Relaxed point defects in MnPt5 (Cmmm)

Each is one defect in a periodic cell, named by the atoms that it adds and removes. Nearby atoms may have rearranged, and its site needn't be the most stable one. Unless it was free, the lattice is the bulk crystal's, which may come from another functional.

One Pt vacancy (Mn12Pt59, net moment 60.1 μB), relaxed in r2SCAN:
71
Lattice="-5.8604 -5.9252 7.8259 5.8604 -5.9252 7.8259 -23.4416 0 15.6518" pbc="T T T"
Pt -1.945 -1.898 3.9
Pt -1.961 -3.932 5.875
Pt 1.961 -3.932 5.875
Pt -3.941 -1.979 5.878
Mn -5.86 -5.897 7.826
Mn -1.964 -5.911 7.826
Mn 1.964 -5.911 7.826
Pt -7.773 -3.968 7.826
Pt -3.948 -3.968 7.826
Pt 0 -4.007 7.826
Pt -9.737 -1.91 7.826
Pt -7.81 -5.906 9.772
Pt -3.911 -5.906 9.772
Pt 0 -5.922 9.776
Pt -9.76 -3.932 9.777
Pt -5.86 -3.911 9.77
Pt -11.721 -1.965 9.778
Pt -3.915 -7.823 11.726
Pt 0 -7.837 11.736
Mn -9.771 -5.923 11.732
Mn -5.86 -5.905 11.735
Mn -1.95 -5.923 11.732
Pt -11.721 -4.006 11.727
Pt -7.819 -4.012 11.744
Pt -13.666 -1.898 11.751
Pt 0 -9.837 13.708
Pt -5.86 -7.89 13.7
Pt -1.919 -7.904 13.704
Pt -11.721 -5.977 13.705
Pt -7.834 -5.932 13.699
Pt -3.886 -5.932 13.699
Pt -13.658 -3.969 13.701
Pt -9.784 -3.969 13.701
Pt -15.618 -1.98 13.705
Pt -7.844 -7.836 15.652
Mn -13.612 -5.994 15.652
Mn -9.829 -5.994 15.652
Mn -5.86 -5.936 15.652
Pt -11.721 -4.065 15.652
Pt -15.616 -4.029 15.652
Pt -21.508 -1.907 15.652
Pt -7.821 -9.857 17.603
Pt -13.64 -7.904 17.6
Pt -9.801 -7.904 17.6
Pt -11.721 -5.977 17.599
Pt -19.555 -5.932 17.604
Pt -15.607 -5.932 17.604
Pt -21.505 -3.969 17.603
Pt -17.581 -3.955 17.602
Pt -23.442 -1.971 17.607
Pt -9.762 -9.937 19.569
Pt -15.636 -7.823 19.577
Pt -11.721 -7.837 19.567
Mn -21.492 -5.923 19.572
Mn -17.581 -5.905 19.568
Mn -13.67 -5.923 19.572
Pt -23.442 -4.006 19.577
Pt -19.54 -4.012 19.56
Pt -11.721 -9.88 21.528
Pt -17.581 -7.896 21.522
Pt -13.684 -7.905 21.53
Pt -23.442 -5.922 21.528
Pt -19.531 -5.906 21.531
Pt -15.631 -5.906 21.531
Pt -13.686 -9.954 23.478
Pt -23.442 -7.834 23.478
Pt -19.515 -7.833 23.478
Pt -19.518 -9.894 25.429
Pt -25.405 -7.905 25.425
Pt -21.479 -7.905 25.425
Pt -21.483 -9.937 27.386

One Mn vacancy (Mn11Pt60, net moment 55.1 μB), relaxed in r2SCAN:
71
Lattice="-5.8604 -5.9252 7.8259 5.8604 -5.9252 7.8259 -23.4416 0 15.6518" pbc="T T T"
Pt -1.948 -1.906 3.904
Pt -1.964 -3.956 5.878
Pt 1.964 -3.956 5.878
Pt -3.908 -1.979 5.869
Mn -1.962 -5.925 7.826
Mn 1.962 -5.925 7.826
Pt -3.941 -4.04 7.826
Pt 0 -4.02 7.826
Pt -9.763 -1.908 7.826
Mn -11.721 0 7.826
Pt -7.774 -5.925 9.745
Pt -3.947 -5.925 9.745
Pt 0 -5.925 9.788
Pt -9.757 -3.956 9.774
Pt -5.86 -3.969 9.758
Pt -11.721 -1.984 9.785
Pt -3.912 -7.831 11.73
Pt 0 -7.835 11.741
Mn -9.75 -5.925 11.722
Mn -5.86 -5.925 11.734
Mn -1.97 -5.925 11.722
Pt -11.721 -4.015 11.741
Pt -7.809 -4.02 11.73
Pt -13.669 -1.906 11.748
Pt 0 -9.894 13.72
Pt -5.86 -7.909 13.693
Pt -1.953 -7.904 13.694
Pt -11.721 -5.925 13.693
Pt -7.81 -5.925 13.69
Pt -3.911 -5.925 13.69
Pt -13.673 -3.946 13.694
Pt -9.768 -3.946 13.694
Pt -15.618 -1.97 13.704
Pt -1.92 -9.965 15.652
Pt -11.721 -7.842 15.652
Pt -7.819 -7.833 15.652
Mn -13.673 -5.925 15.652
Mn -9.769 -5.925 15.652
Pt -15.623 -4.017 15.652
Pt -11.721 -4.008 15.652
Pt -21.522 -1.885 15.652
Pt -7.824 -9.881 17.599
Pt -13.673 -7.904 17.609
Pt -9.768 -7.904 17.609
Pt -19.531 -5.925 17.614
Pt -15.632 -5.925 17.614
Pt -11.721 -5.925 17.611
Pt -21.489 -3.946 17.609
Pt -17.581 -3.941 17.611
Pt -23.442 -1.956 17.584
Pt -9.772 -9.945 19.556
Pt -15.633 -7.831 19.574
Pt -11.721 -7.835 19.562
Mn -21.471 -5.925 19.582
Mn -17.581 -5.925 19.57
Mn -13.691 -5.925 19.582
Pt -23.442 -4.015 19.562
Pt -19.53 -4.02 19.574
Pt -11.721 -9.867 21.519
Pt -17.581 -7.881 21.546
Pt -13.684 -7.895 21.53
Pt -23.442 -5.925 21.516
Pt -19.495 -5.925 21.559
Pt -15.668 -5.925 21.559
Pt -13.679 -9.942 23.478
Pt -23.442 -7.83 23.478
Pt -19.501 -7.81 23.478
Pt -19.534 -9.871 25.435
Pt -25.405 -7.895 25.425
Pt -21.478 -7.895 25.425
Pt -21.493 -9.945 27.4
